Relaxed point defects in AgCdAlTe3 (Cm)

Each is one defect in a periodic cell, named by the atoms that it adds and removes. Nearby atoms may have rearranged, and its site needn't be the most stable one. Unless it was free, the lattice is the bulk crystal's, which may come from another functional.

Cd in place of one Ag atom (Ag15Al16Cd17Te48, charge +1), relaxed in r2SCAN+rVV10:
96
Lattice="5.5223 8.8541 -11.6238 -5.5223 8.8541 11.6238 12.0668 8.8541 5.7275" pbc="T T T"
Te 8.726 11.08 -8.232
Al 6.155 11.065 -7.884
Te 12.871 15.485 -6.568
Te 5.464 8.854 -6.516
Te 5.465 13.279 -6.52
Cd 17.55 17.71 -5.867
Ag 2.769 8.853 -5.817
Te 9.501 13.281 -4.384
Te 2.09 6.639 -4.344
Te 2.089 11.068 -4.345
Cd 6.743 13.28 -3.956
Cd 14.087 15.492 -4.002
Cd 6.75 8.856 -3.949
Te 13.366 13.272 -2.463
Te 13.366 17.707 -2.456
Te 5.955 6.643 -2.423
Te 5.953 11.069 -2.423
Te 5.951 15.5 -2.42
Al 10.775 13.283 -2.152
Al 10.771 17.708 -2.15
Al 3.37 6.656 -2.116
Al 3.368 11.052 -2.117
Al 3.369 15.451 -2.123
Te 10.114 11.065 -0.754
Te 10.124 15.495 -0.751
Te 2.716 4.443 -0.711
Te 2.704 8.854 -0.708
Te 2.716 13.263 -0.71
Te 2.738 17.708 -0.699
Te 10.122 19.92 -0.75
Ag 7.422 11.069 -0.057
Ag 7.433 15.491 -0.056
Ag 0.027 4.477 -0.048
Ag 0.01 8.854 -0.015
Ag 0.026 13.235 -0.049
Te 6.752 8.853 1.426
Te 6.745 13.281 1.42
Te 6.754 17.707 1.419
Te -0.688 2.287 1.492
Te -0.675 6.646 1.471
Te -0.675 11.064 1.469
Te -0.689 15.424 1.492
Cd 3.989 4.445 1.849
Cd 3.981 8.856 1.844
Cd 11.409 11.12 1.777
Cd 3.99 13.264 1.849
Cd 11.396 15.505 1.804
Cd 11.395 19.906 1.804
Cd 4.015 17.707 1.901
Te 10.59 8.854 3.297
Te 10.599 13.29 3.341
Te 10.599 22.123 3.341
Te 3.194 6.648 3.389
Te 3.195 11.063 3.392
Te 3.203 15.481 3.393
Te 10.605 17.706 3.351
Al 0.609 6.642 3.699
Al 7.981 8.852 3.677
Al 0.609 11.067 3.698
Al 8.012 13.292 3.653
Al 0.632 15.497 3.74
Al 8.02 17.706 3.66
Al 8.012 22.121 3.653
Te -0.048 8.855 5.1
Te 7.351 11.073 5.056
Te -0.058 13.284 5.103
Te 7.358 15.495 5.062
Te 7.36 19.918 5.061
Ag -2.753 4.423 5.802
Ag 4.656 6.639 5.761
Ag -2.741 8.852 5.784
Ag 4.658 11.067 5.761
Ag -2.754 13.286 5.801
Ag 4.67 15.491 5.768
Ag 4.672 19.925 5.766
Te 3.984 8.853 7.237
Te 3.979 13.278 7.24
Te 3.982 17.708 7.233
Te -3.424 6.646 7.273
Te -3.423 11.061 7.271
Cd 8.565 11.068 7.623
Cd 8.628 15.5 7.615
Cd 8.628 19.913 7.617
Cd 1.224 8.855 7.656
Cd 1.221 13.284 7.668
Te 0.427 11.064 9.204
Te 7.844 13.289 9.162
Te 7.84 17.706 9.159
Al -2.154 11.109 9.5
Al 5.253 13.276 9.472
Al 5.255 17.707 9.467
Te 4.594 15.495 10.87
Ag 1.908 11.069 11.569
Ag 1.901 15.491 11.567
Te 1.222 13.28 13.044
Cd 5.887 15.44 13.403

Al in place of one Cd atom (Ag16Al17Cd15Te48, charge +1), relaxed in r2SCAN+rVV10:
96
Lattice="5.5223 8.8541 -11.6238 -5.5223 8.8541 11.6238 12.0668 8.8541 5.7275" pbc="T T T"
Te 8.746 10.969 -8.352
Al 6.106 11.031 -7.952
Te 12.886 15.494 -6.564
Te 5.466 8.852 -6.519
Te 5.499 13.251 -6.545
Te 2.085 6.636 -4.353
Te 2.086 11.071 -4.357
Te 9.505 13.266 -4.414
Cd 6.746 13.268 -3.967
Cd 14.142 15.488 -3.998
Cd 6.744 8.854 -3.943
Te 13.359 17.705 -2.467
Te 5.947 6.641 -2.417
Te 5.944 11.069 -2.42
Te 13.36 13.282 -2.443
Te 5.968 15.495 -2.433
Al 10.766 13.275 -2.164
Al 10.771 17.707 -2.158
Al 3.36 6.659 -2.121
Al 3.357 11.047 -2.123
Al 3.397 15.452 -2.084
Te 10.121 11.064 -0.757
Te 10.096 15.498 -0.758
Te 10.092 19.915 -0.759
Te 2.701 4.448 -0.709
Te 2.685 8.854 -0.708
Te 2.701 13.259 -0.711
Te 2.779 17.707 -0.583
Ag 7.428 11.058 -0.06
Ag 14.831 17.706 -0.103
Ag 7.4 15.528 -0.046
Ag 7.395 19.886 -0.047
Te -0.679 2.219 1.445
Te 6.754 8.852 1.431
Te 6.773 13.286 1.413
Te -0.68 15.489 1.441
Te -0.683 6.647 1.453
Te -0.68 11.06 1.455
Te 6.548 17.706 1.477
Cd 4.018 4.453 1.81
Cd 3.989 8.853 1.841
Cd 11.398 11.065 1.796
Cd 4.019 13.252 1.809
Cd 11.39 15.488 1.793
Cd 11.39 19.925 1.789
Al 3.942 17.708 1.855
Te 10.63 8.851 3.347
Te 10.608 13.276 3.334
Te 3.225 15.592 3.269
Te 10.529 17.708 3.297
Te 10.61 22.134 3.334
Te 3.197 6.624 3.378
Te 3.199 11.081 3.379
Al 0.605 6.632 3.678
Al 8.037 8.851 3.663
Al 0.607 11.075 3.68
Al 8.027 13.269 3.66
Al 0.584 15.529 3.669
Al 7.957 17.707 3.707
Al 8.028 22.143 3.66
Te -0.046 8.854 5.079
Te 7.366 11.064 5.06
Te -0.024 13.31 5.079
Te 7.349 15.477 5.073
Te 7.352 19.936 5.075
Ag 4.669 6.637 5.749
Ag 4.673 11.069 5.749
Ag 12.069 13.295 5.701
Ag 4.645 15.51 5.715
Ag 12.042 17.707 5.674
Ag 4.647 19.909 5.715
Ag 12.071 22.121 5.701
Ag -2.736 4.442 5.81
Ag -2.74 8.85 5.788
Ag -2.736 13.263 5.816
Te 3.991 8.853 7.221
Te 3.983 13.295 7.206
Te 3.978 17.709 7.224
Te -3.411 6.661 7.319
Te -3.412 11.04 7.319
Cd 1.23 8.853 7.632
Cd 8.621 11.069 7.627
Cd 8.628 15.485 7.637
Cd 8.63 19.926 7.64
Cd 1.225 13.295 7.658
Te 0.445 11.066 9.188
Te 7.836 13.275 9.178
Te 7.839 17.705 9.161
Al -2.126 11.108 9.54
Al 5.243 13.284 9.458
Al 5.253 17.707 9.463
Te 4.602 15.495 10.867
Ag -5.492 8.855 11.614
Ag 1.909 15.5 11.566
Te 1.25 13.272 13.039
Cd 5.876 15.492 13.421

Ag in place of one Cd atom (Ag17Al16Cd15Te48, charge -1), relaxed in r2SCAN+rVV10:
96
Lattice="5.5223 8.8541 -11.6238 -5.5223 8.8541 11.6238 12.0668 8.8541 5.7275" pbc="T T T"
Te 8.723 10.985 -8.253
Al 6.173 11.072 -7.92
Te 12.888 15.491 -6.56
Te 5.476 8.849 -6.532
Te 5.462 13.285 -6.523
Ag 2.786 8.847 -5.83
Te 9.507 13.269 -4.386
Te 2.095 6.639 -4.339
Te 2.096 11.06 -4.342
Cd 6.744 8.851 -3.982
Cd 6.739 13.293 -3.969
Cd 14.176 15.491 -4.004
Te 13.369 13.275 -2.471
Te 13.365 17.704 -2.467
Te 5.96 6.638 -2.429
Te 5.958 11.066 -2.431
Te 5.955 15.495 -2.415
Al 10.782 13.283 -2.155
Al 10.778 17.706 -2.154
Al 3.372 6.621 -2.103
Al 3.37 11.079 -2.105
Al 3.358 15.538 -2.102
Te 10.124 15.492 -0.752
Te 10.118 19.919 -0.751
Te 2.726 4.406 -0.705
Te 2.714 8.85 -0.712
Te 10.127 11.066 -0.749
Te 2.722 13.294 -0.709
Te 2.735 17.706 -0.685
Ag 7.427 11.071 -0.052
Ag 0.027 4.415 -0.014
Ag 0.014 8.853 -0.006
Ag 0.025 13.291 -0.015
Ag 7.427 15.53 -0.031
Ag 7.419 19.886 -0.032
Te 6.743 8.851 1.425
Te 6.735 13.285 1.421
Te 6.683 17.707 1.434
Te -0.659 2.206 1.478
Te -0.665 6.633 1.47
Te -0.664 11.073 1.469
Te -0.657 15.499 1.475
Cd 11.406 11.061 1.812
Cd 11.395 15.497 1.808
Ag 3.952 17.694 1.808
Cd 11.395 19.914 1.806
Cd 3.96 4.349 1.894
Cd 3.976 8.848 1.856
Cd 3.963 13.34 1.885
Te 10.606 13.278 3.346
Te 10.605 22.131 3.345
Te 3.193 6.624 3.38
Te 10.605 8.852 3.355
Te 3.197 11.072 3.381
Te 3.2 15.553 3.37
Te 10.616 17.705 3.353
Al 8.014 17.706 3.593
Al 0.61 6.637 3.706
Al 8.019 8.852 3.658
Al 0.613 11.066 3.705
Al 8.014 13.286 3.65
Al 0.65 15.481 3.701
Al 8.013 22.125 3.652
Te 7.362 15.499 5.044
Te 7.365 19.912 5.048
Te -0.049 8.852 5.104
Te 7.366 11.068 5.062
Te -0.061 13.27 5.1
Ag 4.653 15.489 5.722
Ag 4.654 19.921 5.723
Ag -2.754 4.424 5.797
Ag 4.663 6.632 5.755
Ag -2.746 8.851 5.798
Ag 4.664 11.073 5.756
Ag -2.753 13.28 5.798
Te 3.981 8.852 7.235
Te 3.983 13.287 7.239
Te 3.991 17.705 7.233
Te -3.428 6.634 7.274
Te -3.426 11.067 7.274
Cd 8.651 11.064 7.62
Cd 8.63 15.493 7.597
Cd 8.632 19.918 7.601
Cd 1.214 8.853 7.673
Cd 1.215 13.267 7.653
Te 0.43 11.066 9.206
Te 7.845 13.28 9.151
Te 7.846 17.704 9.152
Al -2.165 11.019 9.523
Al 5.258 13.273 9.47
Al 5.257 17.704 9.467
Te 4.604 15.49 10.877
Ag -5.472 8.856 11.608
Ag 1.904 15.482 11.574
Te 1.208 13.272 13.05
Cd 5.883 15.497 13.438

One Ag vacancy (Ag15Al16Cd16Te48, charge -1), relaxed in r2SCAN+rVV10:
95
Lattice="5.5223 8.8541 -11.6238 -5.5223 8.8541 11.6238 12.0668 8.8541 5.7275" pbc="T T T"
Te 8.691 11.05 -8.243
Al 6.083 11.064 -7.988
Te 5.467 8.858 -6.522
Te 5.454 13.275 -6.542
Te 12.88 15.501 -6.547
Ag 10.16 11.069 -5.878
Ag 2.773 8.855 -5.827
Te 9.487 13.278 -4.369
Te 2.078 6.646 -4.332
Te 2.075 11.065 -4.334
Cd 6.714 8.858 -3.965
Cd 6.712 13.285 -3.965
Cd 14.276 15.505 -4.018
Te 13.371 13.308 -2.482
Te 13.362 17.708 -2.475
Te 5.935 6.643 -2.409
Te 5.93 11.074 -2.409
Te 5.919 15.503 -2.42
Al 3.343 6.623 -2.09
Al 3.339 11.091 -2.091
Al 10.784 13.284 -2.143
Al 3.324 15.558 -2.085
Al 10.784 17.709 -2.145
Te 2.666 4.41 -0.702
Te 2.694 8.857 -0.695
Te 10.138 11.066 -0.726
Te 2.666 13.306 -0.702
Te 10.114 15.495 -0.738
Te 2.496 17.711 -0.724
Te 10.113 19.923 -0.739
Ag 7.431 11.068 -0.051
Ag 14.826 13.285 -0.095
Ag 7.407 15.502 -0.054
Te -0.591 1.936 1.371
Te 6.755 8.858 1.441
Te -0.668 11.111 1.449
Te 6.731 13.281 1.433
Te -0.596 15.779 1.374
Te 6.687 17.71 1.426
Te -0.668 6.603 1.452
Cd 3.885 17.711 1.747
Cd 3.957 4.409 1.847
Cd 3.958 13.305 1.847
Cd 11.379 15.476 1.833
Cd 11.377 19.944 1.833
Cd 3.988 8.858 1.864
Cd 11.361 10.976 1.883
Te 10.574 17.709 3.35
Te 3.182 6.636 3.392
Te 3.182 11.079 3.393
Te 10.599 13.263 3.372
Te 3.167 15.517 3.38
Te 10.599 22.158 3.373
Te 10.661 8.855 3.562
Al 0.559 15.505 3.636
Al 0.591 6.639 3.698
Al 8.075 8.854 3.659
Al 0.59 11.075 3.697
Al 8.011 13.265 3.671
Al 7.98 17.709 3.653
Al 8.011 22.151 3.669
Te -0.072 8.857 5.098
Te 7.36 11.061 5.079
Te -0.07 13.293 5.082
Te 7.343 15.491 5.063
Te 7.346 19.926 5.064
Ag 4.635 15.498 5.744
Ag 12.054 17.711 5.736
Ag 4.661 6.64 5.767
Ag 4.662 11.074 5.766
Ag 12.019 13.137 5.814
Ag 12.021 22.29 5.814
Te 3.967 8.857 7.25
Te -3.457 6.636 7.287
Te -3.46 11.079 7.287
Te 3.966 13.288 7.253
Te 3.968 17.71 7.251
Cd 8.757 11.059 7.609
Cd 8.632 15.486 7.62
Cd 8.634 19.932 7.622
Cd 1.2 8.858 7.67
Cd 1.19 13.285 7.658
Te 7.85 13.257 9.144
Te 0.395 11.068 9.203
Te 7.84 17.708 9.151
Al -2.199 11.011 9.538
Al 5.262 13.281 9.481
Al 5.251 17.709 9.481
Te 4.616 15.498 10.899
Ag 9.306 13.282 11.53
Ag 9.294 17.713 11.539
Ag 1.884 11.064 11.569
Ag 1.908 15.5 11.576
Te 1.207 13.283 13.057
Cd 5.842 15.588 13.507
